Relaxed structures: Al0.1875Ga0.8125N/In0.0625Al0.9375N on Al0.1875Ga0.8125N(0001)

Each layer is strained to the substrate's lattice, and an alloy is one quasirandom cell.

Bulk In0.0625Al0.9375N, strained in its (0001) plane (In0.0625Al0.9375N), relaxed in r2SCAN+rVV10:
{"group": "P3m1", "cell": {"a": 6.334, "c": 9.975}, "sites": [["Al", "1a", 0, 0, 0.622], ["Al", "1c", "2/3", "1/3", 0.3715], ["Al", "1c", "2/3", "1/3", 0.8725], ["Al", "3d", 0.0025, 0.5012, 0.1217], ["Al", "3d", 0.1685, 0.337, 0.3781], ["Al", "3d", 0.1686, 0.3372, 0.8682], ["Al", "3d", 0.5009, 0.0018, 0.6231], ["In", "1a", 0, 0, 0.1233], ["N", "1a", 0, 0, 0.3367], ["N", "1a", 0, 0, 0.815], ["N", "1c", "2/3", "1/3", 0.0655], ["N", "1c", "2/3", "1/3", 0.5627], ["N", "3d", 0.0012, 0.5006, 0.3148], ["N", "3d", 0.168, 0.336, 0.5681], ["N", "3d", 0.18, 0.36, 0.0571], ["N", "3d", 0.5014, 0.0028, 0.8125]]}

A superlattice of the two layers (28 Al, 18 Ga, 2 In and 48 N atoms), relaxed in r2SCAN:
96
Lattice="6.334 0 0 -3.167 5.4854 0 0 0 30.4012" pbc="T T T"
N 3.167 3.613 0.629
N 1.6 0.944 0.693
N 4.734 0.944 0.693
N 0 3.636 0.676
Al 0 1.826 1.242
Al 3.167 1.832 1.284
Ga -1.591 4.566 1.29
Ga 1.592 4.566 1.29
N 0 1.828 3.145
N 3.167 1.874 3.184
N -1.622 4.548 3.242
N 1.622 4.548 3.242
Ga 1.581 0.922 3.812
Ga 4.753 0.922 3.812
Ga 0 3.646 3.825
Al 3.167 3.649 3.836
N 3.167 3.653 5.735
N 1.582 0.916 5.771
N 4.752 0.916 5.771
N 0 3.652 5.783
Ga 0 1.825 6.413
Ga 3.167 1.83 6.4
Ga -1.588 4.57 6.398
Ga 1.588 4.57 6.398
N 0 1.825 8.37
N 3.167 1.824 8.358
N -1.584 4.575 8.364
N 1.584 4.575 8.364
Ga 1.585 0.917 9.008
Ga 4.749 0.917 9.008
Ga 0 3.655 8.998
Ga 3.167 3.653 8.987
N 3.167 3.614 10.936
N 1.584 0.953 10.981
N 4.75 0.953 10.981
N 0 3.617 10.96
Al 0 1.826 11.566
Al 3.167 1.834 11.556
Ga -1.593 4.566 11.558
Ga 1.592 4.566 11.558
N 0 1.829 13.474
N 3.167 1.883 13.454
N -1.628 4.547 13.51
N 1.628 4.547 13.51
Ga 1.605 0.911 14.094
Ga 4.729 0.911 14.094
Ga 0 3.676 14.104
Al 3.167 3.651 14.135
N 1.713 0.844 16.038
N 4.621 0.844 16.038
N 0 3.804 16.046
N 3.167 3.655 16.067
In 0 1.827 16.693
Al 3.167 1.823 16.672
Al -1.578 4.576 16.666
Al 1.577 4.576 16.666
N 3.167 1.827 18.589
N -1.582 4.575 18.586
N 1.582 4.575 18.586
N 0 1.83 18.814
Al 1.6 0.906 19.227
Al 4.734 0.906 19.227
Al 0 3.679 19.225
Al 3.167 3.659 19.168
N 1.597 0.908 21.114
N 4.737 0.908 21.114
N 0 3.674 21.112
N 3.167 3.658 21.064
Al 0 1.83 21.659
Al 3.167 1.838 21.672
Al -1.591 4.568 21.672
Al 1.591 4.568 21.672
N 0 1.829 23.576
N 3.167 1.845 23.553
N -1.596 4.564 23.553
N 1.596 4.564 23.553
Al 1.602 0.904 24.117
Al 4.732 0.904 24.117
Al 0 3.679 24.119
Al 3.167 3.658 24.16
N 1.711 0.84 25.991
N 4.624 0.84 25.991
N 0 3.803 25.995
N 3.167 3.657 26.077
Al 3.167 1.813 26.642
Al -1.571 4.579 26.645
Al 1.571 4.579 26.645
In 0 1.826 26.66
N 3.167 1.82 28.557
N -1.579 4.576 28.564
N 1.579 4.576 28.564
N 0 1.825 28.778
Al 3.167 3.653 29.134
Al 1.603 0.906 29.203
Al 4.731 0.906 29.203
Al 0 3.676 29.195

A superlattice of the two layers (27 Al, 20 Ga, 1 In and 48 N atoms), relaxed in r2SCAN:
96
Lattice="6.334 0 0 -3.167 5.4854 0 0 0 30.4012" pbc="T T T"
N 0 1.829 0.604
N 3.167 1.874 0.643
N -1.622 4.549 0.643
N 1.622 4.549 0.643
Ga 1.581 0.916 1.257
Ga 4.753 0.916 1.257
Ga 0 3.655 1.26
Al 3.167 3.658 1.267
N 1.583 0.915 3.216
N 4.751 0.915 3.216
N 0 3.657 3.221
N 3.167 3.658 3.17
Ga 3.167 1.834 3.84
Ga -1.589 4.57 3.844
Ga 1.589 4.57 3.844
Ga 0 1.828 3.853
N 0 1.827 5.813
N 3.167 1.829 5.802
N -1.585 4.574 5.811
N 1.586 4.574 5.811
Ga 0 3.657 6.442
Ga 3.167 3.654 6.444
Ga 1.586 0.918 6.453
Ga 4.748 0.918 6.453
N 1.586 0.954 8.427
N 4.748 0.954 8.427
N 0 3.62 8.405
N 3.167 3.616 8.4
Al 0 1.827 9.002
Al 3.167 1.83 9.015
Ga -1.586 4.57 9.016
Ga 1.586 4.57 9.016
N 0 1.828 10.898
N 3.167 1.87 10.92
N -1.618 4.551 10.977
N 1.618 4.551 10.977
Ga 1.584 0.921 11.559
Ga 4.75 0.921 11.559
Al 3.167 3.65 11.568
Ga 0 3.65 11.569
N 1.583 0.916 13.521
N 4.751 0.916 13.521
N 0 3.653 13.527
N 3.167 3.652 13.471
Ga -1.589 4.568 14.147
Ga 1.589 4.568 14.147
Ga 0 1.827 14.163
Ga 3.167 1.833 14.153
N 0 1.827 16.129
N 3.167 1.829 16.122
N -1.585 4.571 16.119
N 1.585 4.571 16.119
Al 1.583 0.914 16.686
Al 4.751 0.914 16.686
Al 0 3.656 16.684
Al 3.167 3.657 16.68
N 1.582 0.915 18.582
N 4.752 0.915 18.582
N 0 3.655 18.581
N 3.167 3.657 18.567
Al 3.167 1.834 19.145
Al -1.588 4.568 19.145
Al 1.588 4.568 19.145
Al 0 1.828 19.164
N 3.167 1.839 21.032
N -1.593 4.565 21.032
N 1.593 4.565 21.032
N 0 1.828 21.072
Al 1.604 0.902 21.606
Al 4.73 0.902 21.606
Al 0 3.68 21.606
Al 3.167 3.657 21.635
N 1.71 0.841 23.483
N 4.624 0.841 23.483
N 0 3.803 23.484
N 3.167 3.657 23.557
Al 3.167 1.816 24.134
Al -1.573 4.577 24.134
Al 1.573 4.577 24.134
In 0 1.828 24.158
N 3.167 1.824 26.054
N -1.58 4.573 26.054
N 1.58 4.573 26.054
N 0 1.829 26.282
Al 3.167 3.657 26.637
Al 1.604 0.902 26.696
Al 4.73 0.902 26.696
Al 0 3.681 26.696
N 3.167 3.657 28.542
N 1.601 0.904 28.584
N 4.733 0.904 28.584
N 0 3.677 28.583
Al 0 1.829 29.107
Al 3.167 1.835 29.152
Al -1.589 4.568 29.152
Al 1.589 4.568 29.152
